Relaxed crystal structures

Ga7AlAs8 (F-43m), relaxed in r2SCAN:
{"group": "F-43m", "cell": {"a": 11.337}, "sites": [["Ga", "4a", 0, 0, 0], ["Ga", "24g", 0.0002, 0.25, 0.25], ["Al", "4b", 0.5, 0.5, 0.5], ["As", "16e", 0.3751, 0.3751, 0.3751], ["As", "16e", 0.875, 0.875, 0.875]]}

CoAs (Pnma), relaxed in r2SCAN:
{"group": "Pnma", "cell": {"a": 5.218, "b": 3.455, "c": 5.86}, "sites": [["Co", "4c", -0.0014, 0.25, 0.2054], ["As", "4c", 0.2034, 0.25, 0.5855]]}

CdGeAs2 (I-42d), relaxed in r2SCAN:
{"group": "I-42d", "cell": {"a": 5.981, "c": 11.294}, "sites": [["Cd", "4a", 0, 0, 0], ["Ge", "4b", 0, 0, 0.5], ["As", "8d", 0.2787, 0.25, 0.125]]}

ZnGeAs2 (I-42d), relaxed in r2SCAN:
{"group": "I-42d", "cell": {"a": 5.672, "c": 11.199}, "sites": [["Zn", "4a", 0, 0, 0], ["Ge", "4b", 0, 0, 0.5], ["As", "8d", 0.2511, 0.25, 0.125]]}
